Relaxed point defects in Al2Si4O11 (P-1)

Each is one defect in a periodic cell, named by the atoms that it adds and removes. Nearby atoms may have rearranged, and its site needn't be the most stable one. Unless it was free, the lattice is the bulk crystal's, which may come from another functional.

As in place of one Si atom (Al8AsO44Si15, charge -1), relaxed in r2SCAN+rVV10:
68
Lattice="10.3635 0.0062 0.0356 0.7719 4.7227 -9.2026 4.9682 9.111 0.0034" pbc="T T T"
Al 12.265 8.405 -9.161
Al 4.781 10.141 -9.166
O 5.684 4.749 -9.057
Al 7.202 5.494 -9.07
Al 7.041 8.377 -9.112
O 3.351 9.252 -9.073
O 2.955 4.525 -8.16
O 12.038 6.975 -8.06
O 9.386 11.487 -8.083
O 8.596 4.986 -7.996
O 11.216 9.571 -8.034
O 6.158 9.72 -8.036
O 14.584 11.625 -8.011
O 6.781 7.023 -7.915
As 4.046 5.635 -6.795
Si 11.739 6.842 -6.451
Si 9.104 11.639 -6.483
Si 8.98 5.248 -6.418
Si 11.457 9.821 -6.435
Si 6.46 10.023 -6.443
Si 14.209 11.42 -6.428
O 10.323 6.104 -6.256
Si 6.626 7.068 -6.257
O 12.791 10.702 -6.202
O 7.588 11.142 -6.174
O 4.419 4.034 -5.971
O 9.184 3.779 -5.755
O 2.56 5.986 -5.801
O 11.646 8.339 -5.808
O 6.973 8.61 -5.844
O 5.041 10.526 -5.825
O 10.175 10.592 -5.81
O 7.772 6.044 -5.728
O 5.222 6.662 -5.632
O 8.411 7.833 -3.49
O 6.863 10.049 -3.495
O 11.215 3.359 -3.382
O 9.457 5.367 -3.375
O 6.084 3.316 -3.272
O 4.385 5.401 -3.301
O 13.558 7.823 -3.296
O 12.009 9.949 -3.276
O 5.816 7.616 -3.072
O 3.475 2.967 -2.98
O 10.967 7.493 -3.036
Si 7.093 8.562 -2.89
Si 1.987 2.385 -2.773
O 8.655 2.882 -2.811
Si 4.407 6.918 -2.76
Si 9.503 6.877 -2.782
Si 9.865 3.947 -2.703
Si 4.715 3.957 -2.684
Si 12.207 8.453 -2.679
Si 7.161 2.307 -2.6
O 7.352 8.808 -1.316
O 1.639 2.254 -1.183
O 9.146 6.784 -1.194
O 4.967 4.186 -1.078
O 10.234 4.289 -1.146
O 4.115 6.801 -1.141
O 12.33 8.595 -1.051
O 6.73 2.138 -1.032
O 10.049 0.26 -0.437
Al 1.262 0.767 -0.125
O 7.762 4.415 -0.059
Al 9.145 5.376 0.005
Al 8.471 8.182 -0.023
Al 13.802 8.269 -0.03

As in place of one Si atom (Al8AsO44Si15, atomic moments summing to 0.8 μB), loosely relaxed in r2SCAN+rVV10:
68
Lattice="10.3635 0.0062 0.0356 0.7719 4.7227 -9.2026 4.9682 9.111 0.0034" pbc="T T T"
Al 7.046 8.408 -9.158
Al 12.264 8.419 -9.165
Al 4.771 10.14 -9.163
Al 7.241 5.521 -9.09
O 3.356 9.237 -9.041
O 5.7 4.808 -8.93
O 3.084 4.662 -8.117
O 12.052 6.978 -8.059
O 9.359 11.503 -8.077
O 8.606 4.995 -7.996
O 6.824 7.053 -7.957
O 11.204 9.568 -8.031
O 6.143 9.705 -8.035
O 14.571 11.621 -8.003
As 3.988 5.48 -6.703
Si 11.72 6.847 -6.461
Si 9.076 11.549 -6.472
Si 8.971 5.245 -6.413
Si 11.46 9.809 -6.434
Si 6.405 9.991 -6.438
Si 14.186 11.424 -6.422
Si 6.631 7.051 -6.329
O 10.314 6.109 -6.246
O 12.759 10.725 -6.198
O 7.559 11.089 -6.171
O 4.37 3.953 -5.908
O 2.55 5.965 -5.811
O 5.156 6.6 -5.818
O 11.675 8.33 -5.809
O 6.871 8.568 -5.812
O 5.003 10.514 -5.816
O 10.15 10.532 -5.805
O 9.175 3.784 -5.747
O 7.735 6.03 -5.738
O 6.874 10.036 -3.451
O 11.219 3.36 -3.388
O 9.461 5.381 -3.366
O 8.421 7.842 -3.45
O 6.083 3.337 -3.301
O 4.388 5.422 -3.332
O 13.578 7.846 -3.299
O 12.012 9.965 -3.301
O 10.994 7.506 -3.062
O 5.822 7.604 -3.085
O 3.477 2.981 -3
Si 7.095 8.549 -2.852
Si 1.994 2.395 -2.781
O 8.659 2.89 -2.826
Si 9.539 6.888 -2.781
Si 4.715 3.974 -2.707
Si 9.868 3.951 -2.712
Si 4.405 6.926 -2.745
Si 12.222 8.476 -2.696
Si 7.161 2.326 -2.634
O 7.34 8.769 -1.254
O 1.654 2.266 -1.184
O 10.238 4.289 -1.151
O 9.241 6.823 -1.171
O 6.726 2.16 -1.063
O 4.957 4.207 -1.1
O 4.097 6.801 -1.137
O 12.335 8.626 -1.06
O 10.097 0.213 -0.355
Al 1.283 0.812 -0.134
O 7.752 4.467 -0.103
Al 9.159 5.382 -0.009
Al 8.559 8.181 -0.037
Al 13.796 8.262 -0.016

As in place of one Si atom (Al18AsO99Si35, charge +1), relaxed in r2SCAN+rVV10:
153
Lattice="1.9258 -9.2751 9.2187 3.6831 -8.9375 -9.172 13.0612 -4.5462 0.0517" pbc="T T T"
O 16.729 -13.49 -9.088
O 14.274 -13.17 -7.97
O 7.267 -11.162 -8.014
O 12.434 -11.181 -7.986
Si 9.378 -12.929 -6.395
Si 14.525 -12.927 -6.373
Si 6.907 -11.353 -6.446
Si 12.07 -11.309 -6.398
As 6.681 -8.335 -6.383
O 10.596 -11.908 -6.16
O 5.411 -11.848 -6.184
O 15.771 -11.914 -6.15
O 8.012 -12.297 -5.769
O 14.852 -14.376 -5.734
O 13.188 -12.276 -5.738
O 7.073 -9.84 -5.724
O 12.145 -9.824 -5.749
O 5.254 -7.75 -5.694
O 6.447 -14.865 -3.355
O 4.806 -12.76 -3.355
O 3.749 -10.312 -3.362
O 7.287 -8.215 -3.368
O 6.233 -5.778 -3.372
O 12.672 -17.315 -3.31
O 11.629 -14.862 -3.328
O 9.98 -12.759 -3.338
O 15.156 -12.76 -3.315
O 8.932 -10.31 -3.348
O 14.112 -10.307 -3.328
O 12.461 -8.206 -3.332
O 6.34 -10.662 -2.957
O 3.644 -6.127 -2.971
O 8.828 -6.115 -2.959
O 9.041 -15.218 -2.921
O 14.222 -15.223 -2.905
O 11.525 -10.666 -2.913
Si 7.571 -15.824 -2.703
Si 12.75 -15.826 -2.672
Si 5.101 -14.222 -2.722
Si 10.284 -14.217 -2.699
Si 15.46 -14.22 -2.675
Si 4.871 -11.276 -2.704
Si 10.055 -11.275 -2.686
Si 15.231 -11.275 -2.671
Si 7.587 -9.675 -2.706
Si 12.766 -9.666 -2.692
Si 7.363 -6.728 -2.704
Si 12.532 -6.722 -2.684
Si 4.887 -5.134 -2.739
O 13.22 -18.537 -1.079
O 7.194 -15.95 -1.11
O 12.386 -15.954 -1.079
O 5.369 -13.97 -1.12
O 10.548 -13.959 -1.101
O 15.73 -13.967 -1.08
O 4.514 -11.406 -1.116
O 9.681 -11.404 -1.1
O 14.884 -11.39 -1.078
O 7.851 -9.414 -1.116
O 13.038 -9.407 -1.097
O 7.001 -6.859 -1.119
O 12.172 -6.844 -1.095
O 5.149 -4.879 -1.14
O 10.327 -4.866 -1.116
Al 9.392 -19.108 -0.004
Al 7.01 -17.35 -0.002
Al 6.658 -14.5 0.046
Al 4.345 -12.807 0.028
Al 3.954 -9.958 0.035
O 5.396 -9.106 0.033
Al 6.835 -8.253 0.043
Al 6.442 -5.415 0.029
O 2.699 -4.536 0.05
O 7.871 -4.545 0.026
Al 4.157 -3.724 -0.001
Al 9.311 -3.691 0.029
Al 14.528 -19.063 0.078
O 10.774 -18.181 0.14
O 15.968 -18.209 0.083
Al 12.236 -17.351 0.066
Al 11.839 -14.49 0.052
O 8.117 -13.689 0.092
O 13.285 -13.651 0.067
Al 9.537 -12.796 0.058
Al 14.723 -12.791 0.07
Al 9.14 -9.953 0.053
Al 14.322 -9.945 0.069
O 10.584 -9.109 0.052
Al 12.016 -8.246 0.054
Al 11.601 -5.411 0.054
O 8.327 -17.887 1.194
O 13.518 -17.88 1.233
O 6.523 -15.926 1.211
O 11.663 -15.891 1.217
O 5.636 -13.35 1.201
O 10.842 -13.314 1.217
O 3.79 -11.358 1.185
O 8.973 -11.354 1.201
O 14.162 -11.338 1.218
O 2.941 -8.785 1.186
O 8.127 -8.787 1.204
O 13.311 -8.763 1.221
O 6.28 -6.804 1.184
O 11.45 -6.802 1.206
O 5.427 -4.234 1.179
Si 13.783 -17.642 2.83
Si 6.074 -16.009 2.771
Si 11.376 -15.972 2.807
Si 5.901 -13.076 2.795
Si 11.108 -13.04 2.811
Si 3.424 -11.481 2.772
Si 8.618 -11.479 2.791
Si 13.814 -11.449 2.809
Si 3.204 -8.534 2.782
Si 8.388 -8.536 2.802
Si 13.567 -8.508 2.815
Si 5.918 -6.936 2.774
Si 11.094 -6.928 2.796
O 7.148 -12.092 3.034
O 4.449 -7.54 3.014
O 9.627 -7.535 3.037
O 15.011 -16.633 3.069
O 9.813 -16.478 3.118
O 12.33 -12.026 3.055
O 6.204 -14.548 3.431
O 4.549 -12.449 3.425
O 9.745 -12.441 3.446
O 3.497 -9.997 3.421
O 8.691 -9.996 3.438
O 13.92 -9.957 3.445
O 7.041 -7.896 3.433
O 5.991 -5.446 3.416
O 12.415 -17.009 3.46
O 11.445 -14.503 3.452
O 14.923 -12.428 3.465
O 12.222 -7.883 3.458
O 6.512 -12.947 5.843
O 5.459 -10.49 5.847
O 3.819 -8.381 5.845
O 13.34 -15.032 5.872
O 11.695 -12.927 5.869
O 10.646 -10.474 5.861
O 8.057 -10.841 6.246
O 2.869 -10.838 6.256
O 13.239 -10.831 6.275
Si 11.994 -14.388 6.504
Si 6.594 -11.458 6.47
Si 11.769 -11.44 6.514
Si 4.112 -9.845 6.467
Si 9.297 -9.839 6.486
O 6.25 -11.584 8.073
O 11.406 -11.569 8.102
O 4.381 -9.59 8.08
